Relaxed crystal structures

NiO (P-3m1), relaxed in r2SCAN+U:
{"group": "P-3m1", "cell": {"a": 2.949, "c": 24.345}, "sites": [["Ni", "2d", "1/3", "2/3", 0.0497], ["Ni", "2c", 0, 0, 0.149], ["Ni", "2d", "1/3", "2/3", 0.7516], ["Ni", "2d", "1/3", "2/3", 0.3476], ["Ni", "2d", "1/3", "2/3", 0.4504], ["O", "1a", 0, 0, 0], ["O", "2d", "1/3", "2/3", 0.9006], ["O", "2d", "1/3", "2/3", 0.1987], ["O", "2c", 0, 0, 0.2981], ["O", "2d", "1/3", "2/3", 0.601], ["O", "1b", 0, 0, 0.5]]}
